Relaxed structures from a DFT study of interstitial S inside the layer in free-standing monolayer 1T-HfS2

They can include metastable forms and reference structures, such as a clean host or a free molecule. Learned potentials proposed many of the starting structures, and made any amorphous part.

A slab (Hf36S73, charge +2), relaxed in r2SCAN+rVV10:
109
Lattice="21.7999 0 0 -10.8999 18.8793 0 0 0 19" pbc="T T F"
S 8.168 18.359 7.387
S 1.831 7.329 8.549
S 0.007 10.485 8.532
S 3.652 10.484 8.549
S 5.454 1.049 8.632
S 9.091 1.063 8.645
S -0.067 4.146 8.626
S 3.62 4.171 8.611
S 7.263 4.192 8.637
S -1.837 7.325 8.557
S 5.455 7.34 8.604
S 9.084 7.347 8.637
S 12.708 7.329 8.644
S 16.311 7.328 8.596
S -3.65 10.484 8.554
S 7.281 10.513 8.611
S 10.902 10.486 8.632
S 14.521 10.478 8.604
S -5.452 13.637 8.592
S 12.729 13.627 8.637
S -1.821 13.653 8.555
S 1.822 13.662 8.558
S 5.46 13.719 8.627
S -7.253 16.776 8.637
S -3.63 16.799 8.604
S -0.007 16.823 8.597
S 20.008 0.86 8.652
S 1.801 0.987 8.679
S 12.734 1.063 8.686
S 10.903 4.194 8.667
S 14.53 4.174 8.685
S 18.142 4.157 8.667
S 9.129 13.68 8.679
S 3.655 16.822 8.669
S 10.939 16.759 8.722
S 7.443 16.855 8.652
S 16.391 1.025 8.79
Hf 1.818 3.134 10.039
Hf 0.031 6.333 9.962
Hf 3.64 6.287 10.035
Hf 18.118 6.353 10.002
Hf -1.818 9.449 9.962
Hf 1.815 9.441 9.983
Hf 5.459 9.437 10.036
Hf -5.454 9.453 10.022
Hf 3.615 12.541 9.963
Hf -7.236 12.56 10.045
Hf -3.62 12.579 9.991
Hf -0.008 12.583 9.962
Hf 7.278 12.591 10.04
Hf -5.412 15.72 10.045
Hf -1.83 15.73 10.022
Hf 1.741 15.745 10.003
Hf 3.694 -0.001 10.078
Hf 7.28 0.005 10.073
Hf 10.878 0.019 10.097
Hf 5.449 3.152 10.074
Hf 9.068 3.159 10.093
Hf 12.685 3.165 10.132
Hf 7.261 6.297 10.059
Hf 10.882 6.301 10.093
Hf 14.506 6.303 10.097
Hf 9.079 9.438 10.074
Hf 12.72 9.426 10.072
Hf 10.932 12.534 10.078
Hf -8.982 15.675 10.086
Hf 14.478 0.028 10.154
Hf 16.299 3.18 10.154
Hf -1.861 3.332 10.173
Hf 5.268 15.679 10.175
Hf 9.25 15.668 10.234
Hf -10.76 18.767 10.234
Hf 18.097 0.04 10.356
S -0.076 2.073 11.442
S 1.788 5.249 11.444
S -3.614 8.405 11.442
S -0.002 8.393 11.413
S 3.613 8.403 11.441
S -1.799 11.527 11.414
S 1.814 11.539 11.413
S 5.432 11.56 11.445
S -0.003 14.66 11.443
S 7.251 14.762 11.443
S 3.613 2.103 11.501
S 7.251 2.097 11.513
S 10.877 2.097 11.544
S -1.818 5.325 11.503
S 5.428 5.255 11.491
S 9.062 5.257 11.52
S 12.706 5.266 11.544
S 16.364 5.29 11.524
S 7.247 8.405 11.491
S 10.894 8.406 11.513
S 14.552 8.407 11.499
S -5.413 11.527 11.464
S 12.747 11.525 11.506
S 9.069 11.553 11.502
S -7.202 14.647 11.512
S 3.562 14.645 11.505
S -3.605 14.658 11.465
S -5.423 17.811 11.506
S -1.821 17.806 11.499
S 1.784 17.797 11.525
S 14.51 2.112 11.589
S 18.182 2.147 11.612
S 11.002 14.629 11.586
S -8.984 17.77 11.586
S 5.415 17.793 11.613
S 9.107 17.817 11.601

A slab (Hf36S73, charge +2), relaxed in r2SCAN+rVV10:
109
Lattice="21.7999 0 0 -10.8999 18.8793 0 0 0 19" pbc="T T F"
S 19.082 2.626 7.389
S 14.522 10.474 8.545
S -5.455 13.631 8.525
S -1.798 13.63 8.544
S 12.699 13.631 8.545
S -3.627 16.799 8.545
S 12.707 1.044 8.632
S 5.458 1.09 8.589
S 9.083 1.066 8.595
S 7.262 4.21 8.636
S 10.9 4.196 8.626
S 9.091 7.339 8.631
S 12.734 7.318 8.608
S 16.419 7.291 8.625
S -3.612 10.47 8.551
S 0.041 10.473 8.587
S 3.645 10.476 8.635
S 7.269 10.495 8.63
S 10.898 10.486 8.6
S 1.832 13.624 8.594
S 5.452 13.634 8.626
S 9.072 13.66 8.608
S -7.271 16.808 8.552
S 0.006 16.784 8.582
S 3.625 16.774 8.631
S 10.892 16.866 8.626
S 16.314 1.028 8.723
S 1.796 1.089 8.665
S 19.808 1.122 8.654
S 18.142 4.007 8.655
S 14.554 4.133 8.679
S 3.617 4.209 8.679
S -1.792 7.302 8.664
S 1.821 7.32 8.678
S 5.45 7.34 8.659
S 7.224 16.829 8.679
S -0.04 4.171 8.787
Hf 3.713 0.012 9.997
Hf 14.533 6.282 10.038
Hf 12.712 9.434 10.032
Hf -1.766 9.501 9.996
Hf 16.322 9.479 9.959
Hf -7.263 12.587 9.978
Hf -3.63 12.596 9.953
Hf 0.007 12.6 10.011
Hf 10.894 12.584 10.032
Hf -5.439 15.729 9.954
Hf -1.827 15.726 9.98
Hf 1.789 15.707 10.036
Hf 9.074 15.737 10.039
Hf 12.738 15.687 9.96
Hf -3.617 18.877 10.013
Hf -0.035 18.866 10.037
Hf 12.658 3.146 10.074
Hf 5.475 3.166 10.089
Hf 9.072 3.151 10.064
Hf 0.053 6.328 10.149
Hf 3.666 6.311 10.125
Hf 7.283 6.306 10.084
Hf 10.902 6.299 10.069
Hf 1.847 9.45 10.088
Hf 5.47 9.446 10.084
Hf 9.091 9.443 10.053
Hf 3.633 12.572 10.063
Hf 7.274 12.584 10.069
Hf 5.421 15.68 10.074
Hf 3.536 18.822 10.083
Hf 16.212 3.035 10.238
Hf 1.874 3.174 10.15
Hf -3.586 6.48 10.173
Hf -10.714 18.825 10.174
Hf 7.103 18.814 10.237
Hf -1.744 3.188 10.355
S 16.427 5.222 11.443
S 14.564 8.396 11.442
S -5.444 11.541 11.407
S 12.74 11.549 11.437
S -1.833 11.553 11.434
S -7.259 14.685 11.407
S -3.648 14.674 11.405
S 10.921 14.706 11.443
S -5.443 17.806 11.435
S 9.103 17.907 11.443
S 3.67 2.064 11.518
S 7.273 2.073 11.49
S 10.874 2.077 11.499
S 5.476 5.243 11.535
S 9.101 5.242 11.506
S 12.737 5.249 11.499
S -0.01 8.438 11.517
S 3.646 8.413 11.535
S 7.29 8.403 11.512
S 10.923 8.401 11.486
S -3.628 8.474 11.5
S 1.8 11.554 11.489
S 5.458 11.552 11.506
S 9.105 11.551 11.486
S -0.035 14.673 11.454
S 3.603 14.67 11.498
S 7.282 14.698 11.499
S -9.008 17.791 11.501
S -1.842 17.804 11.455
S 1.752 17.792 11.505
S 14.434 2.036 11.584
S 0.039 2.061 11.611
S 18.146 2.084 11.602
S -1.828 5.296 11.611
S 1.844 5.259 11.584
S 5.348 17.774 11.584

A slab (Hf36S73, charge +2), relaxed in r2SCAN+rVV10:
109
Lattice="21.7999 0 0 -10.8999 18.8793 0 0 0 19" pbc="T T F"
S 19.971 2.368 7.68
S 19.951 0.393 7.866
S 5.444 1.072 8.325
S 9.086 1.066 8.327
S 12.726 1.061 8.333
S 16.35 7.342 8.343
S -3.637 10.494 8.299
S 0.019 10.496 8.313
S 3.656 10.488 8.348
S 14.514 10.485 8.321
S -5.464 13.635 8.293
S -1.811 13.644 8.286
S 1.836 13.634 8.315
S 12.695 13.624 8.333
S -7.291 16.783 8.318
S -3.635 16.8 8.293
S 0.008 16.797 8.304
S 3.657 16.775 8.344
S 1.757 1.037 8.393
S 16.403 1.018 8.403
S 3.623 4.201 8.378
S 7.262 4.204 8.363
S 10.908 4.2 8.359
S 14.55 4.185 8.367
S 18.144 4.228 8.394
S 0.039 4.264 8.418
S 5.449 7.338 8.379
S 9.084 7.339 8.373
S 12.72 7.333 8.361
S -1.806 7.352 8.359
S 1.83 7.354 8.369
S 7.272 10.484 8.378
S 10.892 10.482 8.366
S 5.468 13.625 8.358
S 9.078 13.639 8.389
S 7.267 16.771 8.409
S 10.88 16.781 8.39
Hf -5.467 9.474 9.744
Hf -1.812 9.504 9.735
Hf -3.633 12.607 9.718
Hf 0 12.608 9.734
Hf -5.435 15.731 9.715
Hf -1.818 15.736 9.719
Hf 1.799 15.728 9.739
Hf -7.213 18.877 9.735
Hf 7.281 0.002 9.752
Hf 10.883 0.001 9.76
Hf 16.302 3.133 9.822
Hf 1.869 3.151 9.825
Hf 5.47 3.158 9.804
Hf 9.085 3.152 9.791
Hf 12.699 3.155 9.8
Hf 3.654 6.31 9.829
Hf 7.275 6.296 9.815
Hf 10.898 6.294 9.806
Hf 14.52 6.303 9.802
Hf -3.651 6.404 9.802
Hf 0.032 6.405 9.825
Hf 5.462 9.437 9.817
Hf 9.086 9.428 9.815
Hf 12.71 9.434 9.796
Hf 1.837 9.475 9.777
Hf -7.259 12.572 9.752
Hf 3.626 12.571 9.781
Hf 7.271 12.558 9.825
Hf 10.897 12.558 9.81
Hf 5.413 15.657 9.803
Hf 12.751 15.663 9.769
Hf 3.575 18.87 9.756
Hf 9.081 15.682 9.862
Hf -10.786 18.764 9.919
Hf 7.147 18.756 9.941
Hf -1.803 3.351 10.042
S -0.047 2.062 11.2
S 3.641 2.072 11.229
S 7.269 2.081 11.216
S 10.901 2.084 11.218
S 14.528 2.076 11.235
S 18.224 2.065 11.195
S 1.803 5.248 11.246
S 9.09 5.235 11.24
S 12.729 5.24 11.238
S 16.377 5.245 11.217
S 3.622 8.406 11.242
S 10.912 8.387 11.243
S 14.554 8.401 11.214
S -3.635 8.451 11.208
S -0.002 8.462 11.228
S 5.435 11.539 11.242
S 12.74 11.538 11.218
S -5.437 11.556 11.182
S -1.822 11.568 11.176
S 1.801 11.563 11.207
S -7.243 14.683 11.191
S -3.633 14.693 11.161
S -0.012 14.694 11.175
S 3.603 14.681 11.221
S 10.928 14.672 11.245
S -5.451 17.821 11.18
S -1.821 17.821 11.184
S 1.809 17.822 11.199
S 5.45 5.237 11.251
S -1.82 5.403 11.32
S 7.269 8.387 11.253
S 9.091 11.529 11.255
S 7.249 14.669 11.264
S -9.033 17.786 11.254
S 5.394 17.786 11.282
S 9.087 17.837 11.261

A slab (Hf36S73, charge +2, net moment 2 μB), relaxed in r2SCAN+rVV10:
109
Lattice="21.7999 0 0 -10.8999 18.8793 0 0 0 19" pbc="T T F"
S 19.986 1.048 7.071
S 9.083 1.066 8.943
S -3.645 10.477 8.914
S 0.01 10.478 8.914
S 3.648 10.479 8.943
S 14.517 10.479 8.944
S -5.465 13.63 8.914
S -1.817 13.634 8.894
S 1.83 13.63 8.915
S -3.637 16.795 8.914
S 0.003 16.795 8.915
S 1.767 1.025 9.046
S 16.398 1.026 9.048
S 19.985 1.048 8.999
S 5.444 1.067 8.951
S 12.721 1.068 8.953
S -0.045 4.164 9.046
S 3.609 4.181 8.998
S 7.259 4.199 8.98
S 10.907 4.199 8.981
S 14.556 4.181 9
S 18.209 4.163 9.047
S -1.818 7.323 8.952
S 1.83 7.327 8.951
S 5.45 7.333 8.98
S 9.083 7.341 8.982
S 12.716 7.333 8.981
S 16.334 7.327 8.952
S 7.274 10.492 8.981
S 10.892 10.492 8.981
S 5.469 13.629 8.953
S 12.696 13.628 8.952
S 9.083 13.662 9
S -7.283 16.79 8.952
S 3.648 16.79 8.953
S 7.271 16.834 9.048
S 10.894 16.834 9.048
Hf -1.817 9.46 10.343
Hf -3.629 12.588 10.332
Hf -0.006 12.588 10.332
Hf -5.432 15.721 10.343
Hf -1.817 15.726 10.332
Hf 1.798 15.721 10.344
Hf 3.706 0.003 10.385
Hf 7.286 -0.001 10.373
Hf 10.879 0 10.374
Hf 14.459 0.003 10.386
Hf 5.461 3.159 10.427
Hf 9.082 3.154 10.411
Hf 12.703 3.159 10.429
Hf 3.65 6.296 10.427
Hf 7.272 6.296 10.421
Hf 10.893 6.296 10.421
Hf 14.515 6.297 10.429
Hf 0.039 6.354 10.384
Hf 18.126 6.354 10.385
Hf 5.456 9.434 10.411
Hf 9.083 9.432 10.421
Hf 12.709 9.435 10.412
Hf -5.461 9.457 10.374
Hf 1.826 9.456 10.373
Hf -7.257 12.568 10.374
Hf 3.623 12.568 10.374
Hf 7.271 12.568 10.429
Hf 10.895 12.568 10.429
Hf 5.416 15.666 10.386
Hf 12.75 15.667 10.385
Hf 1.833 3.156 10.465
Hf 16.331 3.156 10.468
Hf 9.083 15.711 10.468
Hf -1.818 3.351 10.624
Hf -10.723 18.776 10.625
Hf 7.089 18.776 10.625
S 7.27 2.079 11.835
S 10.895 2.079 11.835
S -3.628 8.418 11.814
S -0.006 8.417 11.814
S 3.619 8.402 11.835
S 14.546 8.403 11.836
S -5.435 11.546 11.801
S -1.818 11.547 11.778
S 1.8 11.545 11.801
S 5.431 11.542 11.836
S 12.734 11.542 11.836
S -7.241 14.674 11.814
S -3.625 14.678 11.778
S -0.01 14.678 11.778
S 3.606 14.674 11.814
S -5.43 17.811 11.814
S -1.818 17.812 11.801
S 1.795 17.811 11.814
S -0.038 2.076 11.88
S 3.644 2.079 11.861
S 14.521 2.079 11.863
S 18.204 2.076 11.881
S 5.448 5.243 11.861
S 9.082 5.239 11.855
S 12.717 5.243 11.863
S 1.806 5.262 11.861
S 16.359 5.263 11.863
S -1.817 5.366 11.929
S 7.262 8.392 11.855
S 10.903 8.392 11.856
S 9.083 11.537 11.863
S 7.245 14.682 11.863
S 10.921 14.682 11.863
S -8.978 17.768 11.929
S 5.344 17.769 11.929
S 9.083 17.874 11.881

A slab (Hf36S73), relaxed in r2SCAN+rVV10:
109
Lattice="21.7999 0 0 -10.8999 18.8793 0 0 0 19" pbc="T T F"
S 19.984 1.616 7.673
S 6.783 16.497 7.674
S 11.382 16.502 7.674
S 2.091 1.212 7.832
S 16.074 1.21 7.832
S 9.082 13.317 7.831
S 9.081 17.836 7.989
S 5.567 1.083 8.201
S 12.598 1.083 8.201
S 3.719 4.284 8.203
S 14.446 4.283 8.202
S 0.066 4.376 8.156
S 18.099 4.375 8.155
S 7.234 10.371 8.202
S 10.93 10.371 8.201
S 5.328 13.489 8.154
S 12.835 13.49 8.152
S -7.082 16.752 8.152
S 3.446 16.751 8.153
S 9.082 1.057 8.303
S 7.297 4.215 8.285
S 10.867 4.215 8.285
S 5.454 7.34 8.304
S 9.082 7.306 8.285
S 12.71 7.34 8.303
S 1.826 7.398 8.348
S 16.338 7.398 8.347
S 3.59 10.453 8.347
S 14.575 10.453 8.345
S -3.582 16.765 8.345
S -0.054 16.765 8.345
S -1.817 7.418 8.357
S -3.615 10.5 8.433
S -0.02 10.5 8.433
S -5.386 13.599 8.354
S -1.818 13.614 8.432
S 1.751 13.598 8.356
Hf 0.214 0.129 8.9
Hf 17.948 0.129 8.904
Hf 9.08 15.486 8.897
Hf -1.817 3.179 9.471
Hf 1.851 3.223 9.513
Hf 16.313 3.224 9.511
Hf 7.219 12.52 9.511
Hf 10.945 12.521 9.51
Hf -9.06 15.718 9.469
Hf 5.424 15.718 9.47
Hf -7.186 18.874 9.509
Hf 3.549 18.874 9.51
Hf 5.464 3.157 9.686
Hf 9.082 3.154 9.747
Hf 12.7 3.157 9.686
Hf -3.628 6.31 9.746
Hf -0.008 6.31 9.747
Hf 3.64 6.315 9.743
Hf 7.27 6.292 9.748
Hf 10.894 6.292 9.747
Hf 14.524 6.315 9.741
Hf 5.435 9.424 9.742
Hf 9.082 9.423 9.685
Hf 12.729 9.425 9.74
Hf -7.252 12.585 9.743
Hf 3.616 12.585 9.745
Hf -5.442 15.721 9.742
Hf 1.806 15.72 9.743
Hf -3.614 18.877 9.74
Hf -0.023 18.877 9.74
Hf -5.444 9.445 9.836
Hf 1.809 9.445 9.836
Hf -1.818 15.726 9.834
Hf -1.818 9.446 9.884
Hf -3.631 12.585 9.882
Hf -0.005 12.585 9.882
S 9.082 17.832 10.075
S 0.017 1.929 10.696
S 18.148 1.929 10.696
S 7.422 14.755 10.694
S 10.741 14.755 10.693
S -9.224 17.933 10.692
S 5.587 17.932 10.694
S 3.586 2.072 10.983
S 14.578 2.072 10.983
S 9.082 11.592 10.983
S -1.818 5.178 11.1
S 1.825 5.162 11.114
S 16.339 5.162 11.113
S 5.526 11.573 11.113
S 12.638 11.573 11.111
S -7.327 14.719 11.097
S 3.691 14.719 11.098
S -5.519 17.881 11.11
S 1.883 17.881 11.111
S 7.247 2.111 11.163
S 10.917 2.111 11.163
S 5.451 5.223 11.164
S 9.083 5.245 11.191
S 12.714 5.223 11.163
S 3.667 8.372 11.225
S 7.286 8.402 11.164
S 10.879 8.402 11.163
S 14.497 8.372 11.223
S -1.818 17.872 11.222
S -3.652 8.356 11.267
S 0.016 8.357 11.268
S -5.492 11.542 11.265
S -1.818 11.54 11.327
S 1.855 11.542 11.267
S -3.658 14.719 11.265
S 0.021 14.719 11.265

A slab (Hf36S73, charge +1, net moment 1 μB), relaxed in r2SCAN+rVV10:
109
Lattice="21.7999 0 0 -10.8999 18.8793 0 0 0 19" pbc="T T F"
S 19.979 2.203 7.491
S 19.986 0.253 7.964
S 1.804 1.023 8.444
S 16.363 1.025 8.44
S 0.089 4.363 8.43
S 18.078 4.362 8.429
S 5.467 1.063 8.491
S 9.083 1.062 8.526
S 12.698 1.064 8.489
S 3.663 4.235 8.494
S 7.273 4.217 8.548
S 10.893 4.217 8.547
S 14.503 4.235 8.493
S -1.816 7.419 8.535
S 1.853 7.406 8.548
S 16.314 7.406 8.548
S -7.273 16.74 8.524
S 3.639 16.74 8.52
S 7.259 16.657 8.529
S 10.909 16.659 8.531
S -3.632 16.78 8.535
S -0.002 16.78 8.534
S 5.462 7.361 8.585
S 9.083 7.354 8.596
S 12.705 7.361 8.585
S -3.645 10.515 8.579
S 0.012 10.515 8.578
S 3.652 10.495 8.599
S 7.273 10.478 8.624
S 10.894 10.479 8.624
S 14.515 10.496 8.6
S -5.46 13.622 8.574
S -1.817 13.636 8.567
S 1.827 13.622 8.572
S 5.461 13.589 8.591
S 9.084 13.585 8.616
S 12.706 13.59 8.593
Hf 16.335 3.169 9.85
Hf -1.814 3.344 9.815
Hf 3.667 0.002 9.876
Hf 14.499 0.002 9.871
Hf 1.832 3.169 9.852
Hf -3.66 6.382 9.949
Hf 0.028 6.385 9.949
Hf -10.815 18.772 9.912
Hf 7.182 18.772 9.907
Hf 7.275 0.005 9.958
Hf 10.892 0.005 9.957
Hf 5.452 3.158 9.958
Hf 9.083 3.153 9.981
Hf 12.715 3.158 9.958
Hf 3.641 6.309 9.996
Hf 7.269 6.293 10.019
Hf 10.898 6.293 10.019
Hf 14.526 6.309 9.995
Hf -5.46 9.469 10.027
Hf -1.817 9.488 10
Hf 1.827 9.47 10.026
Hf -7.26 12.575 10.04
Hf -3.633 12.605 10.016
Hf -0.001 12.605 10.015
Hf 3.627 12.576 10.038
Hf -5.441 15.733 9.974
Hf -1.817 15.74 9.98
Hf 1.807 15.733 9.971
Hf 5.425 15.672 9.991
Hf 9.084 15.676 10.034
Hf 12.742 15.672 9.995
Hf 5.455 9.436 10.055
Hf 9.083 9.425 10.066
Hf 12.712 9.436 10.055
Hf 7.268 12.557 10.07
Hf 10.899 12.557 10.07
S -0.106 2.083 11.138
S 18.273 2.082 11.133
S 3.585 2.094 11.329
S 14.582 2.093 11.326
S -1.817 5.284 11.329
S 9.082 17.873 11.328
S 7.252 2.096 11.398
S 10.915 2.096 11.397
S 1.794 5.211 11.367
S 5.434 5.223 11.426
S 9.083 5.225 11.444
S 12.733 5.222 11.426
S 16.373 5.21 11.367
S -3.633 8.413 11.44
S 0 8.413 11.441
S -7.251 14.7 11.448
S -3.633 14.715 11.432
S 0.001 14.715 11.431
S 3.618 14.7 11.446
S -9.081 17.84 11.363
S 5.447 17.841 11.359
S -5.477 17.859 11.377
S -1.816 17.852 11.403
S 1.844 17.86 11.374
S 3.622 8.376 11.463
S 7.261 8.367 11.486
S 10.905 8.367 11.486
S 14.545 8.375 11.463
S 5.437 11.531 11.493
S 9.083 11.523 11.509
S 12.73 11.531 11.494
S -5.441 11.555 11.471
S -1.816 11.562 11.455
S 1.808 11.555 11.47
S 7.253 14.687 11.471
S 10.913 14.687 11.472

A slab (Hf36S73, charge +1, net moment 1 μB), relaxed in r2SCAN+rVV10:
109
Lattice="21.7999 0 0 -10.8999 18.8793 0 0 0 19" pbc="T T F"
S 19.76 2.315 7.336
S 19.964 0.683 8.486
S 0.168 4.294 8.586
S 18.009 4.289 8.561
S 1.832 1.021 8.696
S 16.329 1.004 8.682
S 5.48 1.07 8.717
S 9.084 1.064 8.74
S 12.684 1.059 8.71
S 3.682 4.216 8.719
S 14.491 4.202 8.697
S -1.806 7.375 8.668
S 1.86 7.375 8.718
S 12.698 7.356 8.747
S 16.324 7.369 8.694
S -3.64 10.499 8.717
S 0.022 10.499 8.731
S 14.516 10.496 8.744
S -5.456 13.627 8.736
S -1.812 13.632 8.735
S 12.709 13.619 8.749
S -7.261 16.769 8.725
S -3.627 16.786 8.731
S -0.005 16.78 8.737
S 3.621 16.752 8.734
S 7.281 4.215 8.761
S 10.887 4.211 8.752
S 5.471 7.359 8.77
S 9.084 7.356 8.778
S 3.652 10.493 8.772
S 7.272 10.493 8.791
S 10.892 10.495 8.779
S 1.825 13.621 8.755
S 5.45 13.607 8.769
S 9.079 13.625 8.77
S 7.222 16.746 8.752
S 10.921 16.786 8.75
Hf -1.784 3.16 9.73
Hf 3.706 0.01 10.115
Hf 16.321 3.141 10.101
Hf 1.852 3.166 10.118
Hf -3.625 6.322 10.1
Hf 0.011 6.318 10.111
Hf 14.531 6.3 10.144
Hf -1.811 9.453 10.127
Hf 3.557 18.876 10.108
Hf 7.286 0.002 10.174
Hf 10.878 0 10.174
Hf 5.468 3.169 10.189
Hf 9.085 3.158 10.202
Hf 12.703 3.166 10.172
Hf 3.644 6.306 10.179
Hf 7.274 6.302 10.215
Hf 10.9 6.301 10.204
Hf 1.823 9.438 10.186
Hf 5.456 9.44 10.226
Hf 9.086 9.439 10.226
Hf 12.715 9.44 10.203
Hf 16.346 9.44 10.152
Hf -7.255 12.571 10.192
Hf -3.631 12.584 10.167
Hf -0.003 12.583 10.182
Hf 3.62 12.566 10.219
Hf 7.27 12.576 10.233
Hf 10.896 12.579 10.22
Hf -5.435 15.725 10.158
Hf -1.819 15.724 10.166
Hf 1.797 15.719 10.174
Hf 5.418 15.67 10.181
Hf 9.079 15.727 10.169
Hf 12.742 15.681 10.159
Hf -10.726 18.834 10.249
Hf 7.092 18.806 10.23
S 18.274 2.138 11.36
S -0.094 2.153 11.398
S -1.817 5.129 11.377
S 16.382 5.224 11.537
S 9.079 17.911 11.51
S 3.623 2.095 11.575
S 7.267 2.092 11.621
S 10.908 2.094 11.615
S 14.55 2.092 11.561
S 1.799 5.235 11.574
S 5.444 5.245 11.633
S 9.092 5.244 11.645
S 12.739 5.244 11.612
S -3.623 8.368 11.565
S -0.014 8.372 11.582
S 3.624 8.383 11.637
S 10.913 8.39 11.65
S 14.552 8.378 11.605
S -5.44 11.528 11.611
S -1.823 11.521 11.601
S 1.802 11.532 11.637
S 12.728 11.541 11.639
S -7.258 14.693 11.614
S -3.635 14.682 11.606
S -0.011 14.683 11.617
S 3.614 14.687 11.637
S 7.268 14.706 11.635
S 10.903 14.711 11.62
S -9.02 17.831 11.632
S -5.45 17.834 11.594
S -1.818 17.826 11.613
S 1.815 17.836 11.599
S 5.382 17.825 11.631
S 7.271 8.391 11.662
S 5.446 11.541 11.662
S 9.09 11.546 11.664

A slab (Hf36S73, charge +2), relaxed in HSE06:
109
Lattice="21.8967 0 0 -10.9484 18.9631 0 0 0 19" pbc="T T F"
S 19.14 2.62 7.374
S -3.626 10.517 8.542
S 14.583 10.522 8.531
S -5.479 13.693 8.513
S -1.804 13.692 8.538
S 12.755 13.689 8.532
S -7.302 16.885 8.542
S -3.642 16.876 8.538
S 12.762 1.047 8.629
S 5.483 1.098 8.585
S 9.122 1.072 8.592
S 7.29 4.228 8.637
S 10.946 4.213 8.622
S 12.789 7.348 8.598
S 16.493 7.328 8.615
S 9.127 7.37 8.626
S 0.043 10.52 8.586
S 3.657 10.521 8.638
S 7.297 10.541 8.628
S 10.943 10.532 8.591
S 1.84 13.685 8.593
S 5.472 13.694 8.624
S 9.108 13.722 8.6
S 3.639 16.849 8.63
S 0.006 16.859 8.579
S 10.944 16.939 8.616
S 16.384 1.03 8.725
S 1.804 1.096 8.665
S 19.879 1.167 8.673
S 18.25 3.989 8.67
S 14.62 4.146 8.676
S 3.626 4.226 8.686
S -1.798 7.335 8.665
S 1.823 7.348 8.686
S 5.468 7.372 8.662
S 7.251 16.908 8.678
S -0.064 4.177 8.817
Hf 16.391 9.527 9.943
Hf -3.647 12.654 9.939
Hf -5.462 15.799 9.939
Hf 12.797 15.752 9.944
Hf 3.733 0.012 9.989
Hf 14.598 6.309 10.024
Hf -1.772 9.548 9.989
Hf 9.129 9.485 10.043
Hf 12.766 9.476 10.017
Hf -7.296 12.644 9.962
Hf 10.94 12.639 10.018
Hf 0.007 12.657 10.006
Hf -1.836 15.796 9.97
Hf 1.795 15.776 10.031
Hf 9.113 15.808 10.026
Hf -3.633 18.961 10.005
Hf -0.038 18.95 10.03
Hf 5.496 3.18 10.087
Hf 9.11 3.166 10.059
Hf 12.712 3.16 10.066
Hf 3.68 6.339 10.127
Hf 7.314 6.333 10.08
Hf 10.949 6.327 10.058
Hf 1.852 9.491 10.088
Hf 5.492 9.488 10.082
Hf 3.647 12.627 10.061
Hf 7.304 12.64 10.061
Hf 5.443 15.749 10.069
Hf 3.546 18.903 10.082
Hf 16.28 3.043 10.234
Hf 1.875 3.187 10.155
Hf 0.048 6.351 10.155
Hf -3.606 6.527 10.166
Hf -10.748 18.898 10.165
Hf 7.126 18.899 10.236
Hf -1.764 3.196 10.412
S 16.506 5.245 11.421
S 14.628 8.435 11.422
S -5.47 11.594 11.388
S -1.845 11.608 11.422
S 12.796 11.601 11.418
S -7.291 14.749 11.389
S -3.666 14.739 11.389
S -0.038 14.739 11.444
S 10.97 14.771 11.424
S -5.467 17.883 11.422
S -1.852 17.882 11.444
S 9.146 17.994 11.421
S 3.686 2.068 11.512
S 7.305 2.081 11.481
S 10.921 2.087 11.489
S 5.5 5.266 11.531
S 9.142 5.266 11.496
S 12.795 5.274 11.483
S 7.323 8.441 11.503
S 10.972 8.439 11.47
S -3.651 8.524 11.489
S -0.016 8.479 11.512
S 3.661 8.45 11.532
S 1.805 11.606 11.483
S 5.482 11.604 11.498
S 9.146 11.603 11.472
S 3.618 14.736 11.491
S 7.316 14.765 11.486
S -9.041 17.861 11.489
S 1.756 17.87 11.498
S 0.046 2.049 11.618
S 14.492 2.043 11.577
S 18.205 2.083 11.626
S -1.852 5.337 11.619
S 1.849 5.281 11.585
S 5.365 17.85 11.579
